Relaxed structures from a DFT study of interstitial Ir in Si3N4 (P63/m)

They can include metastable forms and reference structures, such as a clean host or a free molecule. Learned potentials proposed many of the starting structures, and made any amorphous part.

A periodic cell (IrN96Si72, charge -1), relaxed in HSE06:
169
Lattice="0 -13.173 0 11.4082 -6.5865 0 -3.8027 6.5865 11.6245" pbc="T T T"
N 8.616 -15.38 0.686
Si 5.405 -14.691 0.725
Si 10.001 -14.336 0.728
N 5.214 -12.963 0.723
N 1.378 -11.193 0.719
N 8.978 -11.191 0.721
Si -0.216 -10.508 0.72
Si 7.392 -10.499 0.726
N -0.018 -8.786 0.725
N 4.807 -8.761 0.729
N 7.597 -8.784 0.729
Si 1.573 -8.11 0.735
Si 9.193 -8.114 0.725
Si 6.213 -7.748 0.728
N 1.406 -6.382 0.739
N 9.011 -6.396 0.711
N 5.16 -4.622 0.722
Si 3.584 -3.903 0.727
N 1.021 -2.17 0.741
N 3.807 -2.187 0.731
Si 2.423 -1.144 0.729
Si 7.826 -15.937 2.131
N 7.576 -4.461 2.108
N 10.41 -17.64 2.156
N 6.262 -15.144 2.171
N 2.4 -13.36 2.178
N 9.939 -13.372 2.165
Si 5.17 -12.003 2.172
Si 2.195 -11.633 2.185
Si 9.818 -11.644 2.176
N 3.792 -10.963 2.173
N 6.588 -11 2.181
Si 3.99 -9.247 2.183
N 2.403 -8.55 2.191
N 10.035 -8.546 2.18
N 6.158 -6.811 2.181
Si 8.987 -5.453 2.169
Si 1.385 -5.423 2.188
Si 5.99 -5.091 2.171
N 0.006 -4.383 2.182
N 2.785 -4.394 2.186
Si 0.214 -2.665 2.193
N 8.79 -15.709 3.497
Si 5.427 -14.667 3.616
Si 9.875 -14.319 3.643
N 5.174 -12.949 3.62
N 1.354 -11.168 3.628
N 9.031 -11.085 3.615
Si -0.261 -10.458 3.625
Si 7.403 -10.489 3.627
N 4.802 -8.759 3.635
N 7.591 -8.772 3.636
N -0.053 -8.737 3.64
Si 1.542 -8.093 3.64
Si 9.19 -8.106 3.634
Si 6.205 -7.742 3.638
N 1.421 -6.358 3.64
N 8.999 -6.386 3.63
N 5.183 -4.605 3.631
Si 3.603 -3.893 3.634
N 3.83 -2.177 3.636
N 1.034 -2.138 3.631
Si 2.445 -1.129 3.634
Si 7.975 -15.847 5.084
Ir 8.025 -13.565 5.084
Si 5.167 -12.006 5.082
Si 2.181 -11.622 5.086
N 3.787 -10.964 5.082
N 6.593 -10.998 5.084
Si 3.98 -9.247 5.081
N 2.398 -8.546 5.085
N 6.174 -6.79 5.085
N -1.275 -6.663 5.084
Si 1.39 -5.402 5.087
Si 8.978 -5.433 5.087
Si 6.025 -5.06 5.086
Si -1.553 -4.958 5.085
N 2.799 -4.386 5.087
N 7.599 -4.398 5.086
N 0.045 -4.319 5.089
Si 0.234 -2.617 5.091
N -1.368 -1.946 5.089
N 6.312 -1.849 5.083
N 2.395 -0.181 5.088
N -1.008 2.141 5.085
N 5.174 -12.95 6.544
N 1.352 -11.168 6.544
Si -0.262 -10.458 6.546
Si 7.404 -10.49 6.542
N 4.802 -8.758 6.527
N 7.592 -8.773 6.535
N -0.053 -8.737 6.529
Si 1.541 -8.092 6.53
Si 9.19 -8.106 6.544
Si -1.533 -7.732 6.525
Si 6.206 -7.743 6.532
N 1.421 -6.357 6.535
N 8.999 -6.387 6.544
N 5.183 -4.605 6.541
Si 3.603 -3.893 6.54
N 3.83 -2.177 6.537
Si 5.427 -1.494 6.55
Si 2.446 -1.129 6.543
N 9.032 -11.084 6.555
N 1.033 -2.138 6.553
N 8.79 -15.709 6.672
Si 5.17 -12.004 7.992
N 3.79 -10.964 7.988
N 6.59 -11.003 7.986
Si 3.988 -9.249 7.976
N 2.401 -8.549 7.979
N -1.468 -6.784 8.003
N 6.158 -6.811 7.989
Si 1.386 -5.422 7.987
Si -1.588 -5.055 7.994
Si 5.991 -5.092 8.001
N 0.008 -4.382 7.999
N 2.785 -4.393 7.99
Si 7.828 -2.764 8.037
Si 0.214 -2.663 7.994
N -1.373 -1.958 7.999
N 6.264 -1.972 7.994
N 2.399 -0.188 7.999
Si -2.421 1.133 8.006
Si 2.193 1.54 7.987
N -1 2.121 8.015
N 7.576 -4.461 8.066
Si 7.394 -10.502 9.442
N -0.018 -8.784 9.444
N 4.806 -8.765 9.425
N 7.596 -8.786 9.442
Si 1.572 -8.107 9.435
Si 6.211 -7.751 9.442
Si -1.406 -7.746 9.44
N 1.408 -6.377 9.439
N -2.423 -4.599 9.449
Si 3.587 -3.902 9.447
N 3.808 -2.187 9.442
Si 5.408 -1.52 9.44
Si 2.424 -1.146 9.446
N 5.212 0.205 9.436
N 5.159 -4.625 9.45
N 1.019 -2.167 9.451
Si -2.217 -1.528 9.454
N -2.397 0.191 9.465
N 1.372 1.978 9.453
Si -0.22 2.668 9.451
N -2.789 4.381 9.481
Si 5.179 -12.025 10.892
N 3.796 -10.986 10.876
N 6.585 -11.009 10.888
Si 4.001 -9.27 10.871
N 2.417 -8.558 10.885
N -1.418 -6.791 10.897
N 6.179 -6.799 10.893
Si 1.378 -5.431 10.893
Si -1.593 -5.065 10.897
Si 6.006 -5.073 10.899
N 0 -4.391 10.895
N 2.776 -4.403 10.898
N 7.597 -4.399 10.923
Si 0.204 -2.675 10.9
Si 7.814 -2.684 10.923
N -1.384 -1.977 10.908
N 6.228 -1.979 10.9
N 2.388 -0.207 10.904
Si -2.429 1.149 10.909
Si 2.205 1.519 10.898
N -1.029 2.175 10.907

A periodic cell (IrN96Si72, charge -2, net moment 1 μB), relaxed in HSE06:
169
Lattice="0 -13.173 0 11.4082 -6.5865 0 -3.8027 6.5865 11.6245" pbc="T T T"
N 8.622 -15.355 0.724
Si 5.394 -14.701 0.723
Si 10.021 -14.327 0.727
N 5.214 -12.974 0.72
N 1.369 -11.208 0.72
N 8.979 -11.193 0.728
Si -0.217 -10.497 0.71
Si 7.392 -10.498 0.726
N -0.003 -8.78 0.719
N 4.823 -8.779 0.719
N 7.6 -8.782 0.714
Si 1.589 -8.105 0.732
Si 9.195 -8.107 0.731
Si 6.217 -7.744 0.718
N 1.415 -6.378 0.724
N 9.016 -6.384 0.747
N 5.179 -4.613 0.721
Si 3.592 -3.916 0.722
N 1.015 -2.175 0.73
N 3.8 -2.199 0.729
Si 2.42 -1.159 0.729
N 10.39 -17.566 2.157
Si 7.821 -15.849 2.182
N 6.229 -15.149 2.173
N 2.384 -13.381 2.18
N 10 -13.368 2.17
Si 5.181 -12.028 2.178
Si 2.197 -11.655 2.177
Si 9.815 -11.646 2.179
N 3.794 -10.995 2.165
N 6.585 -11.007 2.176
Si 4.014 -9.28 2.175
N 2.442 -8.553 2.174
N 10.023 -8.572 2.176
N 6.177 -6.79 2.157
Si 1.387 -5.426 2.174
Si 9.002 -5.436 2.223
Si 6.022 -5.062 2.178
N 0.003 -4.389 2.182
N 2.79 -4.405 2.178
N 7.615 -4.394 2.182
Si 0.203 -2.672 2.183
N 8.616 -15.307 3.616
Si 5.406 -14.706 3.638
Si 10.035 -14.315 3.625
N 5.205 -12.98 3.627
N 1.359 -11.19 3.624
N 8.977 -11.21 3.629
Si 7.39 -10.496 3.637
Si -0.223 -10.433 3.599
N 4.826 -8.799 3.61
N 7.584 -8.779 3.612
N 0.033 -8.729 3.581
Si 1.625 -8.088 3.632
Si 9.184 -8.115 3.642
Si 6.193 -7.739 3.618
N 1.442 -6.364 3.629
N 5.197 -4.58 3.621
Si 3.606 -3.908 3.632
N 1.016 -2.173 3.636
N 3.802 -2.189 3.635
Si 2.419 -1.153 3.636
N 9.062 -6.392 3.66
N 6.066 -6.784 5.014
N -1.139 2.443 4.984
Si 5.181 -12.027 5.083
Si 2.219 -11.622 5.072
N 3.816 -10.969 5.077
N 6.596 -11.039 5.077
Si 4.069 -9.238 5.115
N 2.458 -8.548 5.081
N -1.391 -6.791 5.079
Si 1.399 -5.428 5.086
Si -1.588 -5.068 5.086
Si 6.056 -5.064 5.073
N 0.012 -4.399 5.087
N 2.799 -4.404 5.086
N 7.654 -4.416 5.084
Si 0.182 -2.678 5.081
Si 7.86 -2.718 5.081
N -1.422 -2.066 5.065
N 6.252 -1.986 5.082
N 2.396 -0.191 5.084
Si 9.1 -5.527 5.23
N 8.624 -15.329 6.547
N 5.204 -12.983 6.536
N 8.975 -11.269 6.538
N 1.402 -11.129 6.522
Si -0.271 -10.484 6.476
Si 7.399 -10.531 6.538
N 7.646 -8.87 6.543
N 0.014 -8.761 6.537
N 4.907 -8.74 6.535
Si 1.608 -8.114 6.533
Si -1.372 -7.737 6.539
Si 6.473 -7.6 6.532
N 8.161 -6.56 6.533
N 1.438 -6.382 6.533
N 5.206 -4.599 6.536
Si 3.62 -3.92 6.537
N 0.994 -2.161 6.546
N 3.804 -2.196 6.537
Si 5.413 -1.536 6.534
Si 2.426 -1.152 6.535
Si 9.222 -8.016 6.572
Ir -0.495 0.263 6.718
Si -2.437 1.001 7.882
Si 5.178 -12.031 7.992
N 3.816 -10.97 7.985
N 6.594 -11.049 7.994
Si 4.068 -9.238 7.952
N 2.453 -8.556 7.985
N -1.39 -6.795 8.001
Si 1.4 -5.442 7.985
Si -1.588 -5.068 7.992
Si 6.029 -5.066 8.005
N 0.018 -4.414 7.991
N 2.798 -4.413 7.989
N 7.629 -4.41 8.015
Si 0.176 -2.694 8.007
Si 7.836 -2.708 7.993
N 6.241 -1.98 7.995
N 2.39 -0.19 7.984
Si 2.22 1.554 7.979
N -1.051 2.245 8.004
N 6.07 -6.786 8.057
N -1.454 -2.157 8.057
Si 7.383 -10.513 9.436
Si 1.612 -8.115 9.435
Si -1.372 -7.745 9.445
N 1.431 -6.387 9.442
Si 3.596 -3.908 9.444
N 1.013 -2.179 9.443
N 3.794 -2.19 9.438
Si 5.396 -1.53 9.441
Si 2.412 -1.152 9.435
N 1.377 1.977 9.439
Si -0.213 2.683 9.443
N 0.014 -8.776 9.458
N 4.816 -8.796 9.459
N 7.567 -8.797 9.469
Si 6.189 -7.744 9.455
N -2.441 -4.645 9.451
N 5.186 -4.581 9.457
Si -2.24 -1.563 9.46
N -2.418 0.164 9.45
N 5.196 0.194 9.452
N -2.779 4.415 9.453
Si 5.179 -12.032 10.91
N 3.797 -10.994 10.906
N 6.582 -11.016 10.893
Si 4.012 -9.28 10.897
N 2.43 -8.567 10.899
N -1.401 -6.797 10.904
N 6.171 -6.789 10.911
Si 1.383 -5.437 10.892
Si -1.596 -5.074 10.895
Si 6.014 -5.063 10.899
N -0.001 -4.4 10.889
N 2.783 -4.413 10.896
N 7.608 -4.395 10.907
Si 0.202 -2.681 10.896
Si 7.817 -2.68 10.897
N -1.384 -1.991 10.916
N 6.231 -1.969 10.9
N 2.377 -0.209 10.889
Si -2.424 1.139 10.869
Si 2.205 1.517 10.892
N -1.017 2.168 10.897

A periodic cell (IrN96Si72, charge -3), relaxed in HSE06:
169
Lattice="0 -13.173 0 11.4082 -6.5865 0 -3.8027 6.5865 11.6245" pbc="T T T"
N 8.625 -15.347 0.714
Si 5.402 -14.695 0.733
Si 10.025 -14.32 0.733
N 5.212 -12.969 0.714
N 1.38 -11.195 0.726
N 8.978 -11.202 0.714
Si -0.207 -10.503 0.728
Si 7.389 -10.504 0.733
N -0.003 -8.783 0.721
N 4.827 -8.757 0.717
N 7.607 -8.783 0.721
Si 1.592 -8.112 0.727
Si 9.199 -8.101 0.728
Si 6.229 -7.738 0.727
N 1.41 -6.388 0.717
N 9.004 -6.379 0.726
N 5.17 -4.613 0.717
Si 3.587 -3.909 0.727
N 1.022 -2.184 0.726
N 3.803 -2.192 0.721
Si 2.416 -1.156 0.728
N 3.794 -10.961 2.144
N 0.018 -4.391 2.144
N 7.595 -4.407 2.144
N 10.418 -17.623 2.172
Si 7.833 -15.87 2.179
N 6.235 -15.167 2.176
N 2.344 -13.384 2.172
N 10.017 -13.363 2.177
Si 5.155 -12.022 2.179
Si 2.213 -11.654 2.186
Si 9.827 -11.626 2.18
N 6.563 -10.989 2.176
Si 4.024 -9.253 2.178
N 2.444 -8.545 2.168
N 10.052 -8.512 2.172
N 6.178 -6.783 2.168
Si 1.382 -5.445 2.178
Si 8.986 -5.429 2.186
Si 6.001 -5.061 2.178
N 2.785 -4.43 2.168
Si 0.208 -2.676 2.186
N 8.761 -15.507 3.557
Si 5.358 -14.701 3.62
Si 10.052 -14.354 3.621
N 5.005 -13.007 3.557
N 1.41 -11.204 3.642
N 9.048 -11.005 3.557
Si -0.189 -10.513 3.636
Si 7.405 -10.463 3.621
N 0.043 -8.807 3.598
N 4.822 -8.74 3.624
N 7.605 -8.731 3.597
Si 1.619 -8.119 3.64
Si 9.198 -8.079 3.636
Si 6.221 -7.71 3.64
N 1.427 -6.392 3.624
N 8.998 -6.349 3.642
N 5.158 -4.626 3.624
Si 3.567 -3.929 3.64
N 0.999 -2.205 3.642
N 3.758 -2.22 3.597
Si 2.397 -1.167 3.636
Si 7.828 -15.545 5.086
Ir 7.605 -13.173 5.086
Si 5.439 -12.18 5.086
Si 9.547 -11.794 5.086
Si 2.295 -11.662 5.086
N 3.897 -11.042 5.086
N 6.53 -10.745 5.086
Si 4.067 -9.338 5.085
N 2.467 -8.586 5.085
N -1.163 -6.869 5.086
N 6.202 -6.743 5.085
Si 1.287 -5.439 5.085
Si 8.952 -5.353 5.086
Si 6.053 -4.981 5.085
N -0.104 -4.44 5.086
N 2.738 -4.429 5.085
N 7.614 -4.276 5.086
Si 0.16 -2.743 5.086
N 6.04 -2.146 5.086
N -1.371 -1.918 5.086
N 2.346 -0.227 5.086
N -0.977 2.146 5.086
N 1.409 -11.204 6.531
Si -0.189 -10.513 6.536
N 4.822 -8.74 6.545
Si 1.619 -8.119 6.53
Si 9.199 -8.08 6.536
Si 6.221 -7.711 6.53
N 1.428 -6.392 6.545
N 8.998 -6.35 6.53
N 5.158 -4.626 6.545
Si 3.567 -3.929 6.53
N 1 -2.204 6.531
Si 2.398 -1.166 6.536
N 8.761 -15.507 6.615
N 5.005 -13.006 6.615
N 9.049 -11.005 6.616
Si 7.405 -10.463 6.551
N 0.043 -8.807 6.574
N 7.605 -8.731 6.573
Si -1.356 -7.768 6.551
N 3.759 -2.22 6.573
Si 5.359 -1.527 6.551
Si 5.154 -12.021 7.992
N 3.793 -10.96 8.028
N 6.564 -10.99 7.996
Si 4.023 -9.252 7.99
N 2.442 -8.546 8.002
N -1.392 -6.776 7.996
N 6.18 -6.784 8.002
Si 1.383 -5.444 7.99
Si 6.001 -5.062 7.99
Si -1.58 -5.04 7.993
N 0.019 -4.391 8.027
N 2.785 -4.428 8.002
N 7.595 -4.408 8.028
Si 0.21 -2.676 7.988
Si 7.833 -2.698 7.993
N 6.235 -1.992 7.996
N -1.355 -1.925 8
N 2.344 -0.21 8
Si -2.423 1.156 7.988
Si 2.212 1.521 7.988
N -0.99 2.135 8
Si 7.391 -10.506 9.439
N 4.826 -8.755 9.449
Si 1.59 -8.112 9.443
Si -1.386 -7.734 9.439
Si 6.23 -7.74 9.443
N 1.412 -6.389 9.449
N 5.169 -4.615 9.449
Si 3.588 -3.907 9.443
N 1.023 -2.183 9.449
Si -2.208 -1.517 9.443
Si 5.402 -1.519 9.438
Si 2.417 -1.153 9.443
N -2.403 0.205 9.449
N 1.379 1.978 9.449
Si -0.21 2.671 9.443
N -0.005 -8.783 9.451
N 7.609 -8.785 9.45
N -2.427 -4.615 9.459
N 3.804 -2.19 9.45
N 5.21 0.206 9.459
N -2.784 4.409 9.459
Si 5.182 -12.018 10.902
N 3.804 -10.974 10.898
N 6.588 -11.001 10.9
Si 4.016 -9.258 10.894
N 2.427 -8.56 10.896
N -1.413 -6.792 10.9
N 6.199 -6.791 10.897
Si 1.382 -5.435 10.894
Si -1.591 -5.066 10.902
Si 6.009 -5.066 10.894
N 0.002 -4.394 10.898
N 2.781 -4.408 10.896
N 7.601 -4.391 10.898
Si 0.214 -2.679 10.897
Si 7.816 -2.675 10.902
N -1.372 -1.972 10.897
N 6.232 -1.966 10.9
N 2.393 -0.201 10.897
Si -2.428 1.155 10.897
Si 2.213 1.526 10.897
N -1.023 2.174 10.897
